Relaxed structures from a DFT study of the Σ3 (111)[1-10] symmetric tilt grain boundary in fluorite NiSi2

They can include metastable forms and reference structures, such as a clean host or a free molecule. Learned potentials proposed many of the starting structures, and made any amorphous part.

One form of the boundary (28 Ni and 56 Si atoms), relaxed in r2SCAN:
84
Lattice="5.7128 3.2983 0 0 6.5966 0 0 0 29.6089" pbc="T T T"
Si 2.857 2.75 0.056
Si 0.95 6.048 0.057
Si 4.76 6.045 0.056
Ni 0.954 1.65 0.838
Ni 2.852 4.95 0.838
Ni 4.761 8.243 0.838
Si 0.952 3.846 1.623
Si 4.758 3.849 1.62
Si 2.858 7.148 1.623
Si 0.952 1.659 3.167
Si 2.864 4.943 3.167
Si 4.752 8.24 3.167
Ni 0.952 3.842 3.953
Ni 4.755 3.851 3.95
Ni 2.861 7.149 3.953
Si 0.952 6.047 4.665
Si 2.856 2.748 4.799
Si 4.761 6.047 4.799
Si 0.954 3.777 6.304
Si 4.702 3.882 6.302
Si 2.919 7.18 6.304
Ni 2.86 2.747 7.088
Si 0.953 6.046 7.126
Ni 4.764 6.045 7.088
Si 0.952 1.79 8.461
Si 2.978 4.877 8.46
Si 4.639 8.176 8.461
Ni 0.952 6.047 9.358
Ni 2.856 2.749 9.513
Ni 4.76 6.047 9.513
Si 4.775 3.84 10.188
Si 0.952 3.865 10.189
Si 2.842 7.138 10.189
Si 2.857 2.748 11.75
Si 0.953 6.047 11.694
Si 4.761 6.046 11.75
Ni 4.771 3.842 12.541
Ni 0.953 3.858 12.542
Ni 2.848 7.141 12.542
Si 0.953 1.656 13.31
Si 2.863 4.943 13.31
Si 4.755 8.242 13.31
Si 0.953 3.85 14.86
Si 4.763 3.847 14.862
Si 2.855 7.145 14.86
Ni 0.952 1.651 15.642
Ni 2.861 4.945 15.642
Ni 4.758 8.245 15.642
Si 2.855 2.747 16.427
Si 0.954 6.046 16.424
Si 4.761 6.049 16.427
Si 0.961 1.654 17.972
Si 2.849 4.952 17.972
Si 4.76 8.236 17.972
Ni 2.852 2.746 18.757
Ni 0.957 6.044 18.755
Ni 4.761 6.052 18.757
Si 4.761 3.848 19.469
Si 0.952 3.848 19.603
Si 2.856 7.146 19.603
Si 2.794 2.715 21.109
Si 1.011 6.013 21.106
Si 4.758 6.118 21.109
Ni 0.949 3.85 21.892
Si 4.76 3.848 21.931
Ni 2.853 7.148 21.892
Si 1.074 1.719 23.266
Si 2.735 5.018 23.265
Si 4.761 8.105 23.266
Ni 4.761 3.848 24.163
Ni 0.953 3.847 24.317
Ni 2.857 7.146 24.317
Si 2.871 2.757 24.993
Si 4.761 6.03 24.993
Si 0.938 6.055 24.993
Si 4.76 3.848 26.499
Si 0.952 3.848 26.554
Si 2.856 7.147 26.554
Ni 2.865 2.754 27.346
Ni 4.76 6.037 27.346
Ni 0.942 6.053 27.346
Si 0.958 1.653 28.115
Si 2.85 4.951 28.115
Si 4.76 8.239 28.115

One form of the boundary (56 Ni and 112 Si atoms), relaxed in r2SCAN:
168
Lattice="11.4256 0 0 0 6.5966 0 0 0 29.6256" pbc="T T T"
Ni 0 0.041 0.498
Ni 3.81 0.028 0.486
Ni 7.616 0.028 0.486
Ni 1.904 3.334 0.533
Ni 5.713 3.331 0.51
Ni 9.522 3.334 0.533
Si 0 2.229 1.309
Si 3.809 2.224 1.287
Si 7.617 2.224 1.287
Si 1.899 5.538 1.294
Si 5.713 5.535 1.279
Si 9.527 5.538 1.294
Si 0 0.037 2.843
Si 3.801 0.043 2.824
Si 7.625 0.043 2.824
Si 5.713 3.321 2.826
Si 1.886 3.327 2.857
Si 9.54 3.327 2.857
Ni 0 2.221 3.642
Ni 3.804 2.224 3.614
Ni 7.621 2.224 3.614
Ni 1.887 5.541 3.621
Ni 5.713 5.546 3.608
Ni 9.538 5.541 3.621
Si 3.796 4.435 4.307
Si 7.629 4.435 4.307
Si 1.897 1.138 4.488
Si 9.529 1.138 4.488
Si 5.713 1.158 4.469
Si 0 4.408 4.476
Si 5.713 5.626 5.946
Si 0 2.205 6.017
Si 3.804 2.168 5.969
Si 7.622 2.168 5.969
Si 1.823 5.57 5.982
Si 9.602 5.57 5.982
Ni 1.912 1.135 6.768
Ni 9.514 1.135 6.768
Ni 5.713 1.165 6.781
Ni 0 4.398 6.753
Si 3.788 4.437 6.783
Si 7.638 4.437 6.783
Si 0 6.587 7.968
Si 3.791 0.128 8.129
Si 7.635 0.128 8.129
Si 1.77 3.203 8.146
Si 9.655 3.203 8.146
Si 5.713 3.141 8.265
Ni 3.787 4.36 9.025
Ni 7.639 4.36 9.025
Ni 5.713 1.04 9.218
Ni 1.878 1.063 9.188
Ni 9.548 1.063 9.188
Ni 0 4.379 9.171
Si 5.713 5.439 9.834
Si 0 2.175 9.901
Si 3.787 2.176 9.869
Si 7.638 2.176 9.869
Si 1.901 5.465 9.861
Si 9.525 5.465 9.861
Si 1.889 1.062 11.432
Si 5.713 1.062 11.448
Si 9.537 1.062 11.432
Si 0 4.373 11.412
Si 3.793 4.373 11.357
Si 7.632 4.373 11.357
Ni 0 2.182 12.247
Ni 3.804 2.183 12.209
Ni 7.622 2.183 12.209
Ni 5.713 5.441 12.194
Ni 1.91 5.456 12.23
Ni 9.515 5.456 12.23
Si 1.905 3.269 13.006
Si 5.713 3.262 12.991
Si 9.521 3.269 13.006
Si 0 6.561 12.981
Si 3.814 6.567 12.971
Si 7.612 6.567 12.971
Si 3.807 2.174 14.537
Si 7.619 2.174 14.537
Si 1.906 5.456 14.541
Si 5.713 5.458 14.519
Si 9.52 5.456 14.541
Si 0 2.169 14.557
Ni 1.904 3.263 15.345
Ni 5.713 3.265 15.323
Ni 9.522 3.263 15.345
Ni 0 6.555 15.311
Ni 3.81 6.569 15.299
Ni 7.616 6.569 15.299
Si 1.899 1.058 16.106
Si 5.713 1.062 16.092
Si 9.527 1.058 16.106
Si 0 4.368 16.122
Si 3.809 4.372 16.1
Si 7.617 4.372 16.1
Si 5.713 3.276 17.639
Si 3.801 6.554 17.637
Si 7.625 6.554 17.637
Si 1.886 3.269 17.67
Si 9.54 3.269 17.67
Si 0 6.56 17.656
Ni 1.887 1.056 18.434
Ni 5.713 1.051 18.421
Ni 9.538 1.056 18.434
Ni 3.804 4.373 18.427
Ni 7.621 4.373 18.427
Ni 0 4.376 18.455
Si 3.796 2.162 19.12
Si 7.629 2.162 19.12
Si 0 2.188 19.289
Si 5.713 5.439 19.282
Si 1.897 5.459 19.301
Si 9.529 5.459 19.301
Si 1.823 1.027 20.795
Si 5.713 0.971 20.759
Si 9.602 1.027 20.795
Si 0 4.391 20.83
Si 3.804 4.429 20.782
Si 7.622 4.429 20.782
Ni 0 2.199 21.565
Si 3.788 2.16 21.596
Si 7.638 2.16 21.596
Ni 5.713 5.432 21.594
Ni 1.912 5.462 21.581
Ni 9.514 5.462 21.581
Si 0 0.01 22.78
Si 3.791 6.468 22.942
Si 7.635 6.468 22.942
Si 1.77 3.393 22.959
Si 9.655 3.393 22.959
Si 5.713 3.455 23.078
Ni 3.787 2.237 23.837
Ni 7.639 2.237 23.837
Ni 0 2.218 23.984
Ni 1.878 5.533 24.001
Ni 9.548 5.533 24.001
Ni 5.713 5.556 24.031
Si 5.713 1.157 24.647
Si 1.901 1.132 24.674
Si 9.525 1.132 24.674
Si 0 4.421 24.714
Si 3.787 4.421 24.682
Si 7.638 4.421 24.682
Si 0 2.224 26.225
Si 3.793 2.224 26.17
Si 7.632 2.224 26.17
Si 1.889 5.535 26.245
Si 9.537 5.535 26.245
Si 5.713 5.535 26.261
Ni 1.91 1.14 27.042
Ni 9.515 1.14 27.042
Ni 5.713 1.156 27.007
Ni 3.804 4.414 27.022
Ni 7.622 4.414 27.022
Ni 0 4.415 27.06
Si 0 0.035 27.794
Si 3.814 0.03 27.783
Si 7.612 0.03 27.783
Si 1.905 3.328 27.818
Si 5.713 3.334 27.804
Si 9.521 3.328 27.818
Si 5.713 1.139 29.332
Si 3.807 4.422 29.349
Si 7.619 4.422 29.349
Si 1.906 1.14 29.354
Si 9.52 1.14 29.354
Si 0 4.428 29.37

One form of the boundary (28 Ni and 56 Si atoms), relaxed in r2SCAN:
84
Lattice="7.6171 -6.5966 0 1.9043 3.2983 0 0 0 29.6276" pbc="T T T"
Ni 5.763 -3.334 0.503
Ni 0.093 -0.062 0.487
Ni 3.871 -0.042 0.512
Si 7.692 -4.45 1.244
Si 1.981 -1.15 1.313
Si 5.768 -1.138 1.295
Si 5.757 -3.328 2.824
Si 0.101 -0.066 2.819
Si 3.871 -0.039 2.855
Ni 7.699 -4.455 3.554
Ni 1.986 -1.149 3.649
Ni 5.769 -1.134 3.628
Si 7.691 -2.251 4.271
Si 3.87 -2.235 4.499
Si 1.987 1.049 4.469
Si 7.701 -4.436 5.894
Si 1.954 -1.123 6.03
Si 5.666 -1.068 5.984
Ni 1.923 1.096 6.74
Ni 3.849 -2.216 6.785
Si 7.62 -2.187 6.764
Si 3.779 0.026 7.953
Si 0.114 -0.058 8.087
Si 5.539 -3.186 8.282
Ni 7.575 -2.162 9.019
Ni 3.707 -2.132 9.199
Ni 1.879 1.122 9.164
Si 7.582 -4.366 9.81
Si 1.841 -1.055 9.91
Si 5.651 -1.055 9.862
Si 7.563 -2.158 11.342
Si 3.721 -2.14 11.439
Si 1.857 1.134 11.411
Ni 7.549 -4.348 12.17
Ni 5.669 -1.065 12.202
Ni 1.827 -1.047 12.27
Si 5.659 -3.258 12.982
Si 9.441 -3.242 12.969
Si 3.753 0.04 12.989
Si 7.54 -4.345 14.504
Si 5.66 -1.063 14.528
Si 1.83 -1.05 14.565
Ni 5.65 -3.256 15.326
Ni 9.428 -3.236 15.3
Ni 3.758 0.036 15.317
Si 3.753 -2.16 16.109
Si 7.541 -2.149 16.127
Si 1.829 1.151 16.058
Si 9.42 -3.232 17.633
Si 3.764 0.029 17.638
Si 5.651 -3.259 17.669
Ni 3.753 -2.164 18.442
Ni 1.823 1.157 18.368
Ni 7.535 -2.149 18.463
Si 1.83 -1.048 19.085
Si 7.535 -4.348 19.283
Si 5.651 -1.063 19.312
Si 1.82 1.137 20.707
Si 3.855 -2.231 20.798
Si 7.568 -2.175 20.844
Ni 7.598 -4.394 21.554
Si 1.901 -1.112 21.578
Ni 5.672 -1.083 21.599
Si 5.742 -3.324 22.767
Si 9.408 -3.24 22.901
Si 3.982 -0.112 23.096
Ni 1.946 -1.136 23.832
Ni 7.643 -4.421 23.978
Ni 5.814 -1.166 24.013
Si 1.939 1.068 24.624
Si 3.87 -2.243 24.675
Si 7.68 -2.243 24.724
Si 7.665 -4.433 26.225
Si 1.958 -1.14 26.156
Si 5.8 -1.158 26.253
Ni 3.853 -2.233 27.016
Ni 1.973 1.05 26.984
Ni 7.694 -2.251 27.084
Si 5.769 -3.338 27.803
Si 0.08 -0.056 27.782
Si 3.863 -0.04 27.796
Si 3.861 -2.236 29.342
Si 1.981 1.047 29.318
Si 7.692 -2.249 29.378

One form of the boundary (NiSi2), relaxed in r2SCAN:
{"group": "P6_3/mmc", "cell": {"a": 3.809, "c": 32.734}, "sites": [["Ni", "2a", 0, 0, 0], ["Ni", "4f", "1/3", "2/3", 0.1864], ["Ni", "4f", "1/3", "2/3", 0.5937], ["Si", "4e", 0, 0, 0.0718], ["Si", "4e", 0, 0, 0.2133], ["Si", "4f", "1/3", "2/3", 0.1184], ["Si", "4f", "1/3", "2/3", 0.5235], ["Si", "4f", "1/3", "2/3", 0.6688]]}

The boundary's supercell (70 Ni and 140 Si atoms), relaxed in r2SCAN:
210
Lattice="9.5214 -3.2983 0 7.6171 6.5966 0 0 0 32.7343" pbc="T T T"
Si 1.906 -0.004 0.807
Si 5.715 -0.005 0.807
Si 9.523 -0.004 0.807
Si 3.811 3.294 0.807
Si 7.619 3.294 0.807
Si 11.427 3.294 0.807
Si 15.236 3.294 0.807
Ni 3.81 -1.104 1.528
Ni 7.619 -1.103 1.527
Ni 11.428 -1.104 1.527
Ni 5.715 2.194 1.527
Ni 9.523 2.194 1.528
Ni 13.332 2.195 1.528
Ni 7.619 5.493 1.528
Si 9.523 -2.203 2.335
Si 3.811 1.095 2.336
Si 7.619 1.095 2.336
Si 11.428 1.095 2.335
Si 5.715 4.393 2.336
Si 9.523 4.394 2.336
Si 13.332 4.393 2.335
Si 3.811 -1.104 3.985
Si 7.619 -1.104 3.985
Si 11.428 -1.104 3.984
Si 5.715 2.194 3.984
Si 9.524 2.194 3.985
Si 13.332 2.194 3.985
Si 7.62 5.492 3.985
Ni 9.523 -2.203 4.561
Ni 3.81 1.095 4.561
Ni 7.619 1.095 4.561
Ni 11.428 1.095 4.561
Ni 5.715 4.393 4.561
Ni 9.523 4.393 4.562
Ni 13.332 4.394 4.561
Si 1.906 -0.004 5.44
Si 5.715 -0.004 5.44
Si 9.523 -0.004 5.44
Si 3.811 3.294 5.44
Si 7.619 3.294 5.44
Si 11.428 3.294 5.44
Si 15.236 3.294 5.44
Si 1.902 0.003 7.844
Si 5.711 0.003 7.844
Si 9.52 0.003 7.844
Si 13.328 0.004 7.844
Si 7.615 3.302 7.844
Si 11.424 3.301 7.844
Si 15.232 3.301 7.844
Ni 9.52 -2.195 8.723
Ni 3.807 1.102 8.723
Ni 7.615 1.103 8.723
Ni 11.424 1.103 8.724
Ni 5.711 4.401 8.724
Ni 9.52 4.401 8.723
Ni 13.328 4.401 8.723
Si 3.807 -1.096 9.3
Si 7.616 -1.096 9.3
Si 11.424 -1.096 9.3
Si 5.711 2.202 9.3
Si 9.52 2.203 9.301
Si 13.328 2.203 9.3
Si 7.615 5.501 9.301
Si 9.519 -2.196 10.949
Si 3.806 1.103 10.949
Si 7.615 1.103 10.949
Si 11.423 1.103 10.949
Si 5.711 4.401 10.949
Si 9.519 4.401 10.949
Si 13.327 4.401 10.949
Ni 3.806 -1.097 11.757
Ni 7.615 -1.096 11.756
Ni 11.423 -1.096 11.757
Ni 5.71 2.202 11.757
Ni 9.519 2.202 11.757
Ni 13.327 2.202 11.757
Ni 7.614 5.501 11.757
Si 1.901 0.003 12.478
Si 5.71 0.003 12.477
Si 9.519 0.003 12.477
Si 13.327 0.003 12.477
Si 7.615 3.302 12.478
Si 11.423 3.302 12.477
Si 15.232 3.302 12.477
Si 3.807 -1.094 14.055
Si 7.615 -1.093 14.055
Si 11.424 -1.094 14.055
Si 5.711 2.205 14.055
Si 9.519 2.205 14.055
Si 13.328 2.205 14.055
Si 7.615 5.503 14.055
Ni 1.902 0.006 14.826
Ni 5.711 0.006 14.826
Ni 9.52 0.006 14.826
Ni 13.328 0.006 14.826
Ni 7.615 3.305 14.826
Ni 11.424 3.305 14.826
Ni 15.232 3.305 14.825
Si 9.519 -2.193 15.596
Si 3.807 1.105 15.596
Si 7.615 1.105 15.596
Si 11.424 1.106 15.596
Si 5.711 4.404 15.596
Si 9.519 4.404 15.596
Si 13.328 4.404 15.596
Si 1.902 0.004 17.174
Si 5.711 0.004 17.174
Si 9.519 0.004 17.174
Si 13.328 0.004 17.174
Si 7.615 3.303 17.174
Si 11.424 3.303 17.174
Si 15.232 3.303 17.174
Ni 9.519 -2.194 17.895
Ni 3.806 1.104 17.895
Ni 7.615 1.104 17.895
Ni 11.424 1.104 17.894
Ni 5.71 4.402 17.895
Ni 9.519 4.402 17.894
Ni 13.328 4.402 17.895
Si 3.806 -1.095 18.703
Si 7.615 -1.095 18.703
Si 11.424 -1.095 18.703
Si 5.711 2.203 18.703
Si 9.519 2.203 18.703
Si 13.328 2.203 18.703
Si 7.615 5.501 18.703
Si 9.519 -2.194 20.352
Si 3.806 1.104 20.352
Si 7.615 1.104 20.352
Si 11.423 1.104 20.351
Si 5.71 4.402 20.351
Si 9.519 4.402 20.352
Si 13.328 4.402 20.352
Ni 3.806 -1.095 20.928
Ni 7.615 -1.095 20.929
Ni 11.423 -1.095 20.928
Ni 5.71 2.203 20.928
Ni 9.519 2.203 20.929
Ni 13.328 2.203 20.928
Ni 7.615 5.501 20.928
Si 1.902 0.004 21.807
Si 5.71 0.004 21.807
Si 9.519 0.004 21.807
Si 13.328 0.004 21.807
Si 7.615 3.303 21.807
Si 11.424 3.302 21.807
Si 15.232 3.302 21.807
Si 1.906 -0.003 24.211
Si 5.714 -0.003 24.211
Si 9.523 -0.004 24.212
Si 3.81 3.295 24.211
Si 7.619 3.295 24.212
Si 11.427 3.295 24.211
Si 15.236 3.295 24.211
Ni 3.81 -1.103 25.09
Ni 7.619 -1.103 25.09
Ni 11.427 -1.103 25.091
Ni 5.714 2.196 25.091
Ni 9.523 2.195 25.09
Ni 13.331 2.196 25.09
Ni 7.619 5.494 25.09
Si 9.523 -2.203 25.668
Si 3.81 1.096 25.667
Si 7.619 1.096 25.668
Si 11.427 1.096 25.667
Si 5.714 4.394 25.667
Si 9.523 4.394 25.667
Si 13.332 4.394 25.667
Si 3.811 -1.103 27.316
Si 7.62 -1.103 27.316
Si 11.428 -1.103 27.316
Si 5.715 2.196 27.317
Si 9.523 2.195 27.316
Si 13.332 2.196 27.316
Si 7.619 5.494 27.316
Ni 9.524 -2.202 28.124
Ni 3.811 1.096 28.124
Ni 7.62 1.096 28.124
Ni 11.428 1.096 28.124
Ni 5.715 4.395 28.124
Ni 9.524 4.394 28.124
Ni 13.333 4.395 28.124
Si 1.907 -0.004 28.844
Si 5.715 -0.003 28.845
Si 9.524 -0.003 28.845
Si 3.811 3.295 28.845
Si 7.62 3.295 28.844
Si 11.428 3.295 28.844
Si 15.237 3.295 28.845
Si 9.523 -2.205 30.422
Si 3.81 1.094 30.422
Si 7.619 1.093 30.423
Si 11.428 1.094 30.422
Si 5.715 4.392 30.422
Si 9.523 4.392 30.422
Si 13.332 4.392 30.422
Ni 1.906 -0.006 31.193
Ni 5.714 -0.006 31.193
Ni 9.524 -0.006 31.193
Ni 3.811 3.292 31.193
Ni 7.619 3.292 31.193
Ni 11.428 3.292 31.193
Ni 15.236 3.292 31.193
Si 3.81 -1.106 31.964
Si 7.619 -1.105 31.963
Si 11.428 -1.106 31.963
Si 5.715 2.193 31.964
Si 9.523 2.193 31.964
Si 13.332 2.193 31.964
Si 7.619 5.491 31.964

The cleaved cell (10 Ni and 20 Si atoms), relaxed in r2SCAN:
30
Lattice="3.8085 0 0 1.9043 3.2983 0 0 0 45.7343" pbc="T T F"
Si 1.901 0.006 7.851
Ni 3.805 1.105 8.555
Si 1.901 2.205 9.242
Si 3.805 1.105 10.838
Ni 1.901 2.205 11.612
Si 1.901 0.006 12.384
Si 1.901 2.205 13.937
Ni 1.901 0.006 14.714
Si 3.805 1.105 15.486
Si 1.901 0.006 17.058
Ni 3.805 1.105 17.788
Si 1.901 2.205 18.576
Si 3.805 1.105 20.24
Ni 1.901 2.205 20.801
Si 1.901 0.006 21.674
Si 1.901 0.006 24.06
Ni 1.901 2.205 24.933
Si 3.805 1.105 25.494
Si 1.901 2.205 27.159
Ni 3.805 1.105 27.947
Si 1.901 0.006 28.677
Si 3.805 1.105 30.248
Ni 1.901 0.006 31.02
Si 1.901 2.205 31.798
Si 1.901 0.006 33.351
Ni 1.901 2.205 34.122
Si 3.805 1.105 34.897
Si 1.901 2.205 36.492
Ni 3.805 1.105 37.18
Si 1.901 0.006 37.883
